Relaxed structures from a DFT study of Mg on Ga's site in free-standing monolayer GaS

They can include metastable forms and reference structures, such as a clean host or a free molecule. Learned potentials proposed many of the starting structures, and made any amorphous part.

A slab (Ga71MgS72, charge +2, net moment 1 μB), relaxed in r2SCAN+rVV10:
144
Lattice="21.4627 0 0 -10.7314 18.5873 0 0 0 21" pbc="T T F"
S -3.58 8.26 8.041
S 3.582 8.259 8.044
S -5.368 11.357 8.041
S 5.371 11.356 8.044
S -1.788 17.558 8.04
S 1.789 17.558 8.04
S 3.587 2.07 8.089
S 7.152 2.065 8.063
S 10.732 2.06 8.059
S 14.312 2.065 8.063
S 17.878 2.07 8.089
S 0.001 2.178 8.111
S -1.794 5.157 8.09
S 1.796 5.157 8.091
S 5.366 5.161 8.06
S 8.939 5.161 8.084
S 12.525 5.161 8.088
S 16.099 5.161 8.063
S 0 8.244 8.081
S 7.152 8.263 8.052
S 10.732 8.267 8.083
S 14.313 8.264 8.057
S -1.796 11.355 8.091
S 1.796 11.355 8.098
S 8.946 11.36 8.06
S 12.519 11.361 8.062
S 10.732 14.447 8.089
S -7.161 14.454 8.09
S -3.591 14.465 8.076
S 0 14.466 8.09
S 3.592 14.466 8.08
S 7.164 14.455 8.091
S -8.844 17.498 8.111
S 8.846 17.498 8.11
S -5.367 17.563 8.09
S 5.369 17.563 8.09
Ga 0.002 0 8.337
Ga 7.179 0.003 9.142
Ga 14.285 0.003 9.142
Ga 8.945 3.085 9.131
Ga 12.518 3.083 9.131
Ga 3.595 6.212 9.142
Ga 7.144 6.207 9.132
Ga 10.73 6.198 9.124
Ga 14.321 6.206 9.131
Ga 17.871 6.215 9.142
Ga -5.359 9.298 9.127
Ga -1.8 9.274 9.133
Ga 1.8 9.271 9.133
Ga 5.364 9.295 9.127
Ga 8.929 9.298 9.132
Ga 12.533 9.298 9.131
Ga -3.6 12.394 9.133
Ga -0.003 12.394 9.126
Ga 3.603 12.394 9.133
Ga 7.15 12.369 9.142
Ga 14.318 12.369 9.142
Ga -1.802 15.509 9.133
Ga 1.8 15.509 9.133
Ga 0 18.578 9.127
Ga 3.658 0.055 9.222
Ga 17.807 0.055 9.222
Ga 1.877 3.138 9.222
Ga 5.393 3.114 9.156
Ga 16.072 3.113 9.156
Ga 19.587 3.139 9.222
Ga 0.001 6.186 9.167
Ga 10.732 12.36 9.156
Ga 8.952 15.393 9.222
Ga 12.513 15.392 9.222
Ga -5.371 15.493 9.166
Ga 5.374 15.494 9.166
Ga 7.191 0 11.579
Ga 14.272 0 11.578
Ga 5.384 3.109 11.6
Ga 8.945 3.086 11.573
Ga 12.518 3.084 11.572
Ga 16.08 3.108 11.6
Ga -3.595 6.227 11.579
Ga 0.001 6.196 11.603
Ga 3.599 6.224 11.579
Ga 7.145 6.206 11.572
Ga 10.73 6.198 11.572
Ga 14.32 6.206 11.572
Ga -5.358 9.298 11.566
Ga -1.801 9.279 11.575
Ga 1.801 9.276 11.575
Ga 5.364 9.295 11.566
Ga 8.93 9.297 11.572
Ga 12.532 9.298 11.572
Ga -7.136 12.36 11.579
Ga -3.597 12.391 11.574
Ga -0.003 12.394 11.574
Ga 3.599 12.391 11.575
Ga 7.141 12.36 11.578
Ga 10.731 12.37 11.6
Ga -5.362 15.488 11.603
Ga -1.797 15.507 11.574
Ga 1.796 15.508 11.574
Ga 5.365 15.489 11.603
Ga 0 18.578 11.566
Ga 3.635 0.011 11.656
Ga 17.83 0.011 11.655
Ga 1.828 3.14 11.656
Ga 19.637 3.141 11.656
Ga 8.926 15.435 11.656
Ga 12.539 15.434 11.656
S 10.732 2.058 12.638
S 8.942 5.163 12.616
S 12.521 5.163 12.612
S 0 8.272 12.643
S 7.151 8.264 12.645
S 10.731 8.263 12.617
S 14.314 8.265 12.64
S -1.792 11.357 12.613
S 1.792 11.357 12.606
S -3.567 14.451 12.647
S 0 14.462 12.614
S 3.568 14.452 12.643
S 3.603 2.079 12.707
S 7.168 2.065 12.657
S 14.296 2.065 12.657
S 17.861 2.08 12.707
S -1.822 5.221 12.674
S 1.823 5.22 12.673
S 5.374 5.175 12.66
S 16.091 5.175 12.657
S -3.588 8.276 12.663
S 3.59 8.275 12.66
S -5.358 11.342 12.663
S 5.361 11.342 12.66
S 8.937 11.347 12.66
S 12.527 11.348 12.657
S -7.12 14.398 12.673
S 7.122 14.398 12.673
S 10.732 14.427 12.707
S -5.298 17.555 12.674
S -1.77 17.556 12.664
S 1.771 17.557 12.663
S 5.299 17.556 12.673
S 0.001 2.323 12.778
S -8.718 17.425 12.777
S 8.719 17.425 12.78
Mg 0.001 -0.001 12.96

A slab (Ga71MgS72, charge +1), relaxed in r2SCAN+rVV10:
144
Lattice="21.4627 0 0 -10.7314 18.5873 0 0 0 21" pbc="T T F"
S 3.59 2.072 8.124
S 7.159 2.069 8.104
S 10.732 2.067 8.093
S 14.304 2.069 8.103
S 17.874 2.072 8.124
S -1.794 5.163 8.128
S 1.795 5.163 8.13
S 5.372 5.165 8.104
S 8.946 5.164 8.091
S 12.518 5.164 8.091
S 16.092 5.165 8.103
S -3.577 8.265 8.089
S 0.001 8.253 8.107
S 3.578 8.265 8.088
S 7.156 8.26 8.093
S 10.732 8.258 8.091
S 14.308 8.26 8.092
S -5.362 11.356 8.088
S -1.788 11.359 8.096
S 1.789 11.359 8.097
S 5.363 11.356 8.088
S 8.945 11.353 8.102
S 12.519 11.353 8.103
S 10.732 14.443 8.125
S -7.156 14.451 8.129
S -3.583 14.461 8.108
S 0 14.457 8.096
S 3.584 14.46 8.106
S 7.157 14.451 8.13
S -5.362 17.56 8.13
S -1.784 17.553 8.088
S 1.785 17.553 8.089
S 5.363 17.56 8.129
S 0.001 2.177 8.168
S -8.845 17.499 8.167
S 8.846 17.499 8.161
Ga 0.001 0 8.4
Ga 7.186 0.006 9.181
Ga 10.732 0.002 9.167
Ga 14.278 0.007 9.18
Ga 5.4 3.117 9.195
Ga 8.953 3.106 9.173
Ga 12.51 3.106 9.172
Ga 16.063 3.117 9.194
Ga 0 6.206 9.204
Ga 3.599 6.219 9.181
Ga 7.167 6.2 9.173
Ga 10.732 6.196 9.169
Ga 14.297 6.201 9.172
Ga 17.865 6.219 9.181
Ga -5.367 9.292 9.167
Ga -1.791 9.296 9.173
Ga 1.792 9.296 9.173
Ga 5.368 9.293 9.167
Ga 8.945 9.281 9.172
Ga 12.519 9.281 9.172
Ga -3.576 12.387 9.173
Ga 0 12.391 9.171
Ga 3.577 12.388 9.173
Ga 7.145 12.361 9.18
Ga 10.731 12.351 9.194
Ga 14.319 12.362 9.18
Ga -5.357 15.484 9.204
Ga -1.784 15.491 9.174
Ga 1.785 15.49 9.173
Ga 5.356 15.484 9.203
Ga 3.669 0.059 9.259
Ga 17.796 0.057 9.256
Ga 1.886 3.148 9.259
Ga 19.578 3.149 9.258
Ga 8.948 15.383 9.258
Ga 12.516 15.38 9.259
Ga 7.198 0.003 11.617
Ga 10.732 0.002 11.606
Ga 14.266 0.003 11.616
Ga 5.392 3.112 11.638
Ga 8.953 3.107 11.611
Ga 12.51 3.107 11.611
Ga 16.072 3.112 11.636
Ga 0 6.216 11.64
Ga 3.603 6.232 11.617
Ga 7.168 6.2 11.611
Ga 10.732 6.196 11.608
Ga 14.296 6.2 11.611
Ga 17.862 6.231 11.617
Ga -5.367 9.292 11.605
Ga -1.792 9.301 11.612
Ga 1.793 9.3 11.612
Ga 5.367 9.293 11.606
Ga 8.946 9.28 11.611
Ga 12.518 9.28 11.611
Ga -3.572 12.384 11.612
Ga 0 12.391 11.608
Ga 3.574 12.385 11.612
Ga 7.136 12.351 11.616
Ga 10.731 12.362 11.637
Ga 14.328 12.352 11.616
Ga -5.348 15.479 11.64
Ga -1.78 15.489 11.612
Ga 1.781 15.489 11.612
Ga 5.347 15.479 11.639
Ga 3.647 0.014 11.69
Ga 17.819 0.012 11.688
Ga 1.835 3.15 11.69
Ga 19.628 3.151 11.689
Ga 8.92 15.425 11.689
Ga 12.544 15.422 11.69
S 3.604 2.08 12.744
S 7.173 2.068 12.694
S 10.732 2.065 12.684
S 14.29 2.068 12.694
S 17.859 2.08 12.741
S -1.821 5.226 12.709
S 1.822 5.227 12.708
S 5.378 5.177 12.694
S 8.949 5.166 12.689
S 12.515 5.166 12.688
S 16.085 5.177 12.693
S -3.585 8.28 12.693
S 0 8.28 12.693
S 3.586 8.281 12.694
S 7.155 8.261 12.684
S 10.732 8.255 12.688
S 14.309 8.261 12.684
S -5.352 11.342 12.693
S 5.353 11.342 12.694
S 8.937 11.341 12.694
S 12.527 11.341 12.693
S -1.785 11.361 12.686
S 1.786 11.361 12.686
S -7.115 14.395 12.709
S -3.56 14.447 12.693
S 3.561 14.447 12.693
S 7.117 14.396 12.707
S 10.731 14.426 12.742
S 0 14.453 12.686
S -5.293 17.552 12.709
S -1.767 17.551 12.694
S 1.768 17.551 12.693
S 5.295 17.552 12.707
S 0 2.323 12.796
S -8.717 17.424 12.797
S 8.72 17.426 12.798
Mg 0.002 -0.001 12.912

A slab (Ga71MgS72, net moment 1 μB), relaxed in r2SCAN+rVV10:
144
Lattice="21.4627 0 0 -10.7314 18.5873 0 0 0 21" pbc="T T F"
S 0.001 2.105 8.213
S 3.577 2.062 8.191
S 7.154 2.066 8.172
S 10.73 2.067 8.166
S 14.307 2.067 8.168
S 17.887 2.064 8.185
S -1.79 5.168 8.172
S 1.792 5.166 8.176
S 5.368 5.161 8.168
S 8.944 5.163 8.166
S 12.518 5.165 8.165
S 16.094 5.164 8.167
S -3.577 8.266 8.158
S 0.001 8.26 8.169
S 3.578 8.264 8.157
S 7.156 8.26 8.164
S 10.732 8.26 8.164
S 14.307 8.262 8.163
S -5.363 11.359 8.161
S -1.788 11.361 8.165
S 1.788 11.36 8.164
S 5.364 11.357 8.158
S 8.945 11.358 8.167
S 12.52 11.36 8.169
S -7.152 14.455 8.179
S -3.58 14.459 8.175
S -0.001 14.457 8.166
S 3.578 14.458 8.17
S 7.153 14.453 8.176
S 10.734 14.458 8.191
S -8.904 17.534 8.217
S 8.91 17.535 8.215
S -5.362 17.555 8.181
S -1.787 17.554 8.162
S 1.784 17.554 8.16
S 5.361 17.555 8.173
Ga 0.002 0.001 9.122
Ga 7.166 0.001 9.246
Ga 10.731 0.001 9.238
Ga 14.297 0.001 9.241
Ga 8.944 3.1 9.243
Ga 12.517 3.101 9.241
Ga 16.091 3.102 9.247
Ga -3.583 6.206 9.24
Ga 3.585 6.206 9.241
Ga 7.157 6.196 9.241
Ga 10.731 6.197 9.241
Ga 14.305 6.198 9.239
Ga -5.366 9.294 9.236
Ga -1.789 9.295 9.239
Ga 1.791 9.295 9.239
Ga 5.366 9.294 9.235
Ga 8.944 9.291 9.24
Ga 12.519 9.292 9.241
Ga -7.149 12.382 9.244
Ga -3.577 12.39 9.242
Ga 0 12.392 9.24
Ga 3.578 12.389 9.239
Ga 7.15 12.381 9.241
Ga -1.787 15.491 9.243
Ga 1.786 15.491 9.24
Ga 3.615 0.013 9.293
Ga 17.847 0.013 9.285
Ga 1.82 3.124 9.285
Ga 5.373 3.102 9.254
Ga 19.643 3.126 9.285
Ga 0 6.199 9.251
Ga 10.732 12.382 9.251
Ga 8.937 15.45 9.286
Ga -5.364 15.489 9.258
Ga 5.362 15.489 9.252
Ga 12.529 15.45 9.292
Ga 7.178 0 11.681
Ga 10.731 0.001 11.675
Ga 14.285 -0.001 11.677
Ga -1.795 3.136 11.72
Ga 1.797 3.133 11.718
Ga 5.369 3.1 11.691
Ga 8.944 3.1 11.68
Ga 12.517 3.101 11.678
Ga 16.093 3.1 11.685
Ga -3.588 6.216 11.676
Ga -0.001 6.206 11.689
Ga 3.59 6.217 11.676
Ga 7.157 6.196 11.678
Ga 10.731 6.196 11.679
Ga 14.305 6.197 11.676
Ga -5.366 9.294 11.673
Ga -1.79 9.298 11.677
Ga 1.792 9.297 11.676
Ga 5.366 9.294 11.672
Ga 8.944 9.291 11.677
Ga 12.519 9.291 11.678
Ga -7.141 12.371 11.68
Ga -3.573 12.387 11.68
Ga 0.001 12.392 11.677
Ga 3.575 12.387 11.677
Ga 7.142 12.37 11.677
Ga 10.731 12.387 11.689
Ga -8.911 15.46 11.727
Ga -5.355 15.483 11.697
Ga -1.783 15.49 11.68
Ga 1.783 15.489 11.678
Ga 5.356 15.484 11.69
Ga 8.914 15.461 11.72
Ga -7.114 18.574 11.728
Ga 7.118 18.572 11.72
Mg -10.724 18.584 12.072
S 7.154 8.261 12.748
S 14.308 8.261 12.749
S 3.586 2.072 12.775
S 7.162 2.066 12.757
S 10.731 2.066 12.751
S 14.3 2.066 12.751
S 17.875 2.071 12.768
S 0.001 2.242 12.831
S -1.811 5.213 12.765
S 1.813 5.211 12.76
S 5.37 5.17 12.754
S 8.944 5.165 12.754
S 12.518 5.165 12.752
S 16.092 5.171 12.75
S -3.582 8.275 12.753
S 0.001 8.275 12.751
S 3.584 8.275 12.753
S 10.731 8.26 12.753
S -5.356 11.347 12.755
S 5.357 11.346 12.754
S -1.785 11.36 12.753
S 1.787 11.36 12.751
S 8.939 11.351 12.753
S 12.524 11.352 12.753
S -7.121 14.41 12.772
S -3.563 14.449 12.757
S 3.565 14.449 12.752
S 7.123 14.411 12.763
S 10.731 14.443 12.773
S 0.001 14.454 12.753
S -8.782 17.461 12.843
S -5.309 17.549 12.771
S 5.311 17.549 12.766
S 8.791 17.465 12.83
S -1.773 17.553 12.758
S 1.774 17.553 12.754

A slab (Ga71MgS72, charge -1), relaxed in r2SCAN+rVV10:
144
Lattice="21.4627 0 0 -10.7314 18.5873 0 0 0 21" pbc="T T F"
S 0 2.066 8.102
S 7.147 2.067 8.127
S 10.731 2.066 8.125
S 14.315 2.067 8.127
S 5.363 5.157 8.128
S 8.942 5.163 8.124
S 12.521 5.163 8.124
S 16.1 5.157 8.128
S -3.576 8.261 8.122
S 0 8.26 8.128
S 3.576 8.261 8.121
S 7.154 8.26 8.126
S 10.731 8.262 8.124
S 14.308 8.261 8.126
S -5.365 11.36 8.12
S -1.789 11.358 8.125
S 1.789 11.358 8.125
S 5.365 11.36 8.12
S 8.947 11.364 8.126
S 12.516 11.364 8.126
S -7.16 14.461 8.149
S -3.578 14.457 8.126
S 0 14.457 8.124
S 3.578 14.457 8.126
S 7.159 14.461 8.149
S -8.942 17.556 8.099
S -1.789 17.554 8.12
S 1.789 17.554 8.12
S 5.371 17.558 8.148
S 8.945 17.556 8.101
S 3.56 2.056 8.18
S 17.904 2.056 8.18
S -1.788 5.157 8.152
S 1.788 5.158 8.153
S 10.732 14.476 8.177
S -5.371 17.558 8.15
Ga 7.152 0 9.202
Ga 14.311 0 9.201
Ga -1.739 3.075 9.236
Ga 1.739 3.075 9.235
Ga 5.353 3.091 9.215
Ga 8.937 3.095 9.198
Ga 12.526 3.095 9.198
Ga 16.11 3.091 9.215
Ga -3.576 6.194 9.204
Ga 0 6.193 9.215
Ga 3.576 6.194 9.204
Ga 7.149 6.192 9.198
Ga 10.731 6.196 9.197
Ga 14.314 6.192 9.198
Ga -5.363 9.296 9.194
Ga -1.789 9.291 9.199
Ga 1.788 9.291 9.199
Ga 5.363 9.296 9.194
Ga 8.943 9.301 9.197
Ga 12.519 9.301 9.197
Ga -7.156 12.394 9.201
Ga -3.58 12.393 9.197
Ga 0 12.392 9.197
Ga 3.58 12.393 9.197
Ga 7.155 12.394 9.201
Ga 10.731 12.406 9.213
Ga -8.938 15.546 9.232
Ga -5.368 15.491 9.212
Ga -1.791 15.491 9.197
Ga 1.791 15.491 9.197
Ga 5.368 15.492 9.211
Ga 8.939 15.544 9.231
Ga -7.199 18.556 9.234
Ga 0 18.584 9.193
Ga 7.199 18.556 9.233
Ga 0.002 0.002 9.359
Ga 7.168 -0.001 11.634
Ga 14.296 -0.001 11.634
Ga 5.356 3.092 11.649
Ga 8.938 3.096 11.635
Ga 12.525 3.096 11.634
Ga 16.108 3.092 11.648
Ga -3.583 6.207 11.637
Ga 3.583 6.208 11.636
Ga 7.15 6.193 11.635
Ga 10.731 6.196 11.632
Ga 14.312 6.193 11.635
Ga -5.363 9.296 11.63
Ga -1.789 9.294 11.636
Ga 1.789 9.294 11.637
Ga 5.363 9.296 11.63
Ga 8.944 9.299 11.634
Ga 12.519 9.299 11.634
Ga -7.147 12.381 11.634
Ga -3.577 12.391 11.635
Ga 0 12.392 11.633
Ga 3.577 12.391 11.635
Ga 7.147 12.381 11.634
Ga 10.731 12.404 11.647
Ga -5.36 15.486 11.648
Ga -1.788 15.49 11.634
Ga 1.788 15.49 11.634
Ga 5.36 15.487 11.648
Ga 0 18.584 11.629
Ga -1.743 3.098 11.685
Ga 1.743 3.098 11.684
Ga 0 6.202 11.652
Ga -8.92 15.529 11.681
Ga 8.92 15.528 11.68
Ga -7.176 18.548 11.682
Ga 7.176 18.548 11.681
Mg 0.002 0.001 11.998
S 3.576 2.064 12.714
S 7.16 2.065 12.715
S 10.731 2.065 12.703
S 14.303 2.065 12.714
S 17.887 2.064 12.714
S -1.809 5.203 12.717
S 1.809 5.203 12.715
S 5.369 5.168 12.716
S 8.944 5.164 12.707
S 12.518 5.164 12.707
S 16.094 5.168 12.715
S -3.582 8.273 12.712
S 0 8.277 12.716
S 3.582 8.273 12.712
S 7.154 8.262 12.703
S 10.731 8.26 12.706
S 14.308 8.262 12.703
S -5.358 11.35 12.711
S 5.358 11.35 12.711
S -1.787 11.36 12.708
S 1.787 11.361 12.707
S 8.94 11.355 12.713
S 12.522 11.355 12.714
S -7.13 14.42 12.713
S -3.564 14.449 12.714
S 3.564 14.449 12.714
S 7.13 14.42 12.713
S 0 14.455 12.706
S 10.732 14.459 12.713
S -5.321 17.552 12.713
S -1.776 17.553 12.71
S 1.776 17.553 12.71
S 5.321 17.552 12.714
S 0 2.245 12.901
S -8.786 17.465 12.897
S 8.788 17.465 12.894

A slab (Ga71MgS72, charge -1), relaxed in HSE06:
144
Lattice="21.5908 0 0 -10.7954 18.6982 0 0 0 21" pbc="T T F"
S 0 2.078 8.097
S 7.189 2.078 8.118
S 10.796 2.078 8.113
S 14.402 2.078 8.118
S -1.798 5.187 8.141
S 1.799 5.187 8.142
S 5.395 5.187 8.116
S 8.995 5.193 8.111
S 12.596 5.193 8.111
S 16.196 5.187 8.117
S -3.597 8.31 8.108
S 0 8.309 8.114
S 3.598 8.31 8.108
S 7.198 8.311 8.113
S 10.796 8.312 8.112
S 14.393 8.311 8.113
S -5.398 11.429 8.109
S -1.799 11.427 8.112
S 1.8 11.427 8.112
S 5.399 11.429 8.109
S 9.001 11.434 8.119
S 12.59 11.434 8.119
S -7.203 14.548 8.144
S -3.6 14.544 8.117
S 0 14.544 8.113
S 3.601 14.545 8.117
S 7.203 14.548 8.145
S -8.995 17.659 8.099
S -5.404 17.662 8.144
S -1.8 17.659 8.11
S 1.801 17.659 8.11
S 5.405 17.663 8.144
S 8.997 17.66 8.1
S 3.58 2.066 8.174
S 18.011 2.067 8.173
S 10.796 14.565 8.175
Ga 7.194 -0.001 9.185
Ga 14.397 0 9.185
Ga -1.749 3.094 9.22
Ga 1.749 3.093 9.219
Ga 5.384 3.109 9.197
Ga 8.99 3.113 9.177
Ga 12.601 3.113 9.177
Ga 16.207 3.109 9.198
Ga -3.596 6.231 9.183
Ga 0 6.23 9.194
Ga 3.597 6.231 9.182
Ga 7.191 6.229 9.176
Ga 10.796 6.233 9.174
Ga 14.4 6.229 9.176
Ga -1.799 9.347 9.176
Ga 1.8 9.347 9.175
Ga -5.394 9.351 9.173
Ga 5.395 9.351 9.172
Ga 8.997 9.357 9.177
Ga 12.595 9.357 9.177
Ga -7.198 12.469 9.185
Ga -3.6 12.467 9.177
Ga 0 12.466 9.175
Ga 3.601 12.467 9.177
Ga 7.198 12.469 9.185
Ga 10.796 12.481 9.2
Ga -8.991 15.637 9.222
Ga -5.4 15.584 9.197
Ga -1.801 15.583 9.178
Ga 1.802 15.583 9.178
Ga 5.401 15.584 9.198
Ga 8.992 15.637 9.222
Ga -7.242 18.666 9.222
Ga 0 18.695 9.174
Ga 7.242 18.667 9.221
Ga 0.001 0.001 9.355
Ga 7.21 -0.001 11.642
Ga 14.382 -0.002 11.642
Ga 8.992 3.115 11.637
Ga 12.6 3.115 11.638
Ga -3.603 6.244 11.64
Ga 3.603 6.245 11.639
Ga 7.193 6.23 11.637
Ga 10.796 6.233 11.634
Ga 14.398 6.23 11.637
Ga -5.394 9.351 11.633
Ga -1.799 9.35 11.637
Ga 1.8 9.35 11.637
Ga 5.395 9.351 11.633
Ga 8.997 9.354 11.638
Ga 12.594 9.354 11.638
Ga -7.189 12.456 11.642
Ga -3.597 12.465 11.639
Ga 0 12.466 11.635
Ga 3.598 12.465 11.639
Ga 7.189 12.456 11.642
Ga -1.798 15.582 11.639
Ga 1.798 15.582 11.639
Ga 0 18.695 11.634
Ga -1.753 3.117 11.693
Ga 1.753 3.117 11.692
Ga 5.387 3.111 11.654
Ga 16.204 3.11 11.655
Ga 0 6.239 11.655
Ga 10.796 12.478 11.657
Ga -8.972 15.62 11.695
Ga -5.391 15.578 11.658
Ga 5.392 15.579 11.658
Ga 8.973 15.621 11.694
Ga -7.217 18.658 11.694
Ga 7.219 18.658 11.694
Mg 0.003 0 12.018
S 3.597 2.078 12.714
S 7.203 2.078 12.711
S 10.796 2.078 12.697
S 14.388 2.078 12.711
S 17.994 2.077 12.714
S -1.819 5.235 12.713
S 1.819 5.235 12.712
S 5.401 5.2 12.71
S 8.998 5.195 12.7
S 12.593 5.195 12.7
S 16.19 5.2 12.71
S -3.602 8.323 12.705
S 0 8.327 12.709
S 3.603 8.323 12.705
S 7.197 8.311 12.696
S 10.796 8.308 12.7
S 14.395 8.311 12.697
S -5.388 11.417 12.706
S -1.796 11.428 12.701
S 1.797 11.428 12.701
S 5.389 11.416 12.707
S 8.993 11.421 12.711
S 12.598 11.421 12.712
S -7.17 14.506 12.716
S -3.583 14.534 12.711
S 0 14.54 12.702
S 3.584 14.534 12.711
S 7.172 14.506 12.715
S 10.796 14.545 12.716
S -5.352 17.656 12.715
S -1.786 17.657 12.707
S 1.786 17.657 12.707
S 5.353 17.656 12.716
S 0.001 2.26 12.902
S -8.837 17.568 12.903
S 8.84 17.569 12.901

A slab (Ga71MgS72, charge -2, net moment 1 μB), relaxed in r2SCAN+rVV10:
144
Lattice="21.4627 0 0 -10.7314 18.5873 0 0 0 21" pbc="T T F"
S 0.001 2.066 8.099
S 7.147 2.068 8.12
S 10.735 2.067 8.114
S 14.317 2.067 8.117
S -1.789 5.157 8.14
S 1.788 5.159 8.149
S 5.365 5.156 8.117
S 8.944 5.163 8.118
S 12.521 5.161 8.107
S 16.099 5.16 8.12
S -3.576 8.263 8.105
S 0.001 8.263 8.114
S 3.578 8.262 8.107
S 7.159 8.264 8.113
S 10.73 8.263 8.107
S 14.311 8.263 8.11
S -5.364 11.36 8.107
S -1.787 11.361 8.11
S 1.789 11.358 8.109
S 5.367 11.363 8.111
S 8.95 11.366 8.118
S 12.518 11.364 8.123
S -7.161 14.461 8.145
S -3.576 14.458 8.119
S -0.002 14.46 8.111
S 3.583 14.461 8.114
S 7.163 14.462 8.147
S -8.942 17.556 8.105
S -1.789 17.555 8.112
S 1.791 17.554 8.112
S 5.374 17.56 8.146
S 8.945 17.556 8.104
S 3.562 2.056 8.181
S 17.905 2.058 8.176
S 10.735 14.478 8.179
S -5.37 17.556 8.152
Ga 7.158 0.006 9.199
Ga 10.728 0 9.188
Ga 14.311 0.004 9.196
Ga -1.738 3.08 9.23
Ga 1.74 3.077 9.234
Ga 5.357 3.094 9.21
Ga 8.939 3.09 9.191
Ga 12.528 3.098 9.186
Ga 16.105 3.093 9.209
Ga -3.573 6.201 9.192
Ga -0.009 6.199 9.206
Ga 3.585 6.198 9.195
Ga 7.146 6.197 9.189
Ga 10.743 6.203 9.187
Ga 14.301 6.197 9.189
Ga -5.36 9.297 9.18
Ga -1.792 9.29 9.187
Ga 1.79 9.293 9.184
Ga 5.364 9.291 9.185
Ga 8.947 9.302 9.186
Ga 12.517 9.287 9.19
Ga -7.147 12.394 9.197
Ga -3.583 12.391 9.191
Ga 0.008 12.397 9.187
Ga 3.57 12.397 9.189
Ga 7.159 12.393 9.196
Ga 10.731 12.402 9.212
Ga -8.934 15.543 9.235
Ga -5.369 15.482 9.212
Ga -1.789 15.492 9.189
Ga 1.789 15.481 9.191
Ga 5.368 15.492 9.206
Ga 8.94 15.54 9.235
Ga -7.196 18.556 9.238
Ga 7.196 18.56 9.233
Ga 0.003 0.004 9.361
Ga 7.175 0.005 11.629
Ga 10.728 0.001 11.62
Ga 14.296 0.003 11.627
Ga 5.36 3.096 11.646
Ga 8.942 3.092 11.624
Ga 12.527 3.1 11.626
Ga 16.103 3.094 11.639
Ga -3.579 6.216 11.623
Ga -0.008 6.209 11.64
Ga 3.593 6.214 11.625
Ga 7.149 6.198 11.622
Ga 10.744 6.203 11.618
Ga 14.299 6.198 11.619
Ga -5.36 9.297 11.619
Ga -1.792 9.293 11.62
Ga 1.791 9.297 11.624
Ga 5.364 9.291 11.617
Ga 8.948 9.3 11.626
Ga 12.517 9.285 11.62
Ga -7.138 12.38 11.628
Ga -3.58 12.389 11.623
Ga 0.008 12.397 11.619
Ga 3.567 12.395 11.622
Ga 7.15 12.38 11.627
Ga 10.731 12.399 11.642
Ga -5.36 15.477 11.645
Ga -1.786 15.49 11.629
Ga 1.785 15.479 11.623
Ga 5.36 15.486 11.645
Ga -1.742 3.105 11.681
Ga 1.744 3.101 11.681
Ga -8.915 15.526 11.686
Ga 8.922 15.523 11.682
Ga -7.173 18.549 11.685
Ga 7.173 18.553 11.681
Mg 0.003 0.003 11.996
S 3.579 2.068 12.713
S 7.162 2.069 12.711
S 10.737 2.067 12.696
S 14.303 2.067 12.708
S 17.888 2.069 12.71
S -1.81 5.208 12.711
S 1.81 5.21 12.703
S 5.372 5.171 12.71
S 8.948 5.167 12.692
S 12.519 5.163 12.701
S 16.094 5.173 12.701
S -3.582 8.277 12.702
S 0.001 8.282 12.705
S 3.582 8.277 12.703
S 7.158 8.265 12.694
S 10.73 8.26 12.701
S 14.313 8.264 12.695
S -5.355 11.346 12.705
S -1.783 11.362 12.698
S 1.787 11.358 12.7
S 5.358 11.351 12.7
S 8.941 11.353 12.709
S 12.526 11.351 12.704
S -7.128 14.416 12.716
S -3.559 14.448 12.709
S 7.13 14.419 12.71
S -0.001 14.455 12.702
S 3.567 14.45 12.71
S 10.734 14.457 12.714
S -5.315 17.551 12.709
S -1.773 17.552 12.706
S 1.778 17.552 12.702
S 5.321 17.553 12.71
S -0.001 2.249 12.9
S -8.786 17.465 12.901
S 8.789 17.467 12.896
